Relaxed point defects in Sc3TiHf2C4 (P-3m1)

Each is one defect in a periodic cell, named by the atoms that it adds and removes. Nearby atoms may have rearranged, and its site needn't be the most stable one. Unless it was free, the lattice is the bulk crystal's, which may come from another functional.

O in place of one C atom (C47Hf24OSc36Ti12), relaxed in r2SCAN:
120
Lattice="0 0 -16.1418 9.808 5.6627 -16.1418 9.808 -5.6627 16.1418" pbc="T T T"
Sc 8.246 4.761 -25.569
Sc 9.808 3.86 -22.857
Ti 6.54 3.776 -22.556
C 8.121 4.688 -21.55
C 6.539 1.95 -21.548
C 13.077 1.95 -21.548
Hf 4.962 2.865 -20.108
Hf 8.121 2.864 -20.111
Hf 11.495 2.864 -20.111
C 1.68 0.97 -18.797
C 4.837 0.983 -18.823
C 8.241 0.982 -18.823
C 11.375 0.982 -18.823
C 14.779 0.983 -18.823
C 9.808 3.723 -18.797
C 6.55 3.782 -18.824
Ti 3.273 1.89 -17.804
Ti 9.808 1.883 -17.804
Sc 6.54 1.837 -17.51
Sc 13.076 1.837 -17.51
Sc 8.204 4.736 -17.532
Sc 1.604 0.926 -14.751
Sc 4.947 0.917 -14.773
Sc 8.129 0.92 -14.773
Sc 11.487 0.92 -14.773
Sc 14.669 0.917 -14.773
Sc 9.808 3.81 -14.751
Ti 6.535 3.773 -14.479
C 3.258 1.881 -13.459
C 9.808 1.901 -13.459
C 6.538 1.965 -13.461
C 13.078 1.965 -13.461
C 8.128 4.693 -13.486
Hf 3.267 0.061 -12.172
Hf 9.808 0.067 -12.175
Hf 16.349 0.061 -12.172
Hf 4.846 2.798 -12.175
Hf 8.227 2.802 -12.172
Hf 11.389 2.802 -12.172
Hf 0 0 -12.1
Hf 6.539 0 -12.095
Hf 13.077 0 -12.095
C 1.687 0.974 -10.733
C 4.85 0.975 -10.736
C 8.227 0.975 -10.736
C 11.389 0.975 -10.736
C 14.766 0.975 -10.736
C 9.808 3.714 -10.733
Ti 3.268 1.887 -9.728
Ti 9.808 1.889 -9.728
Sc 1.562 -0.902 -9.427
Sc 4.977 -0.902 -9.428
Sc 8.1 -0.901 -9.428
Sc 11.516 -0.901 -9.428
Sc 14.639 -0.902 -9.428
Sc 6.538 1.803 -9.428
Sc 13.078 1.803 -9.428
C 0 0 -8.071
C 6.539 0 -8.071
C 13.077 0 -8.071
Sc 6.538 -1.803 -6.714
Sc 13.078 -1.803 -6.714
Sc 1.562 0.902 -6.715
Sc 4.977 0.902 -6.714
Sc 8.1 0.901 -6.714
Sc 11.516 0.901 -6.714
Sc 14.639 0.902 -6.714
Ti 3.268 -1.887 -6.414
Ti 9.808 -1.889 -6.414
C 9.808 -3.714 -5.408
C 1.687 -0.974 -5.408
C 4.85 -0.975 -5.406
C 8.227 -0.975 -5.406
C 11.389 -0.975 -5.406
C 14.766 -0.975 -5.406
Hf 4.846 -2.798 -3.966
Hf 8.227 -2.802 -3.97
Hf 11.389 -2.802 -3.97
Hf 3.267 -0.061 -3.97
Hf 9.808 -0.067 -3.966
Hf 16.349 -0.061 -3.97
Hf 0 0 -4.042
Hf 6.539 0 -4.047
Hf 13.077 0 -4.047
C 8.128 -4.693 -2.656
C 6.538 -1.965 -2.681
C 13.078 -1.965 -2.681
C 3.258 -1.881 -2.683
C 9.808 -1.901 -2.683
Ti 6.535 -3.773 -1.663
Sc 9.808 -3.81 -1.39
Sc 1.604 -0.926 -1.39
Sc 4.947 -0.917 -1.369
Sc 8.129 -0.92 -1.369
Sc 11.487 -0.92 -1.369
Sc 14.669 -0.917 -1.369
O 0 0 0
C 6.539 0 0
C 13.077 0 0
Sc 8.204 -4.736 1.39
Sc 6.54 -1.837 1.369
Sc 13.076 -1.837 1.369
Ti 3.273 -1.89 1.663
Ti 9.808 -1.883 1.663
C 6.55 -3.782 2.683
C 9.808 -3.723 2.656
C 1.68 -0.97 2.656
C 4.837 -0.983 2.681
C 8.241 -0.982 2.681
C 11.375 -0.982 2.681
C 14.779 -0.983 2.681
Hf 4.962 -2.865 3.966
Hf 8.121 -2.864 3.97
Hf 11.495 -2.864 3.97
C 8.121 -4.688 5.408
C 6.539 -1.95 5.406
C 13.077 -1.95 5.406
Ti 6.54 -3.776 6.414
Sc 9.808 -3.86 6.715
Sc 8.246 -4.761 9.427
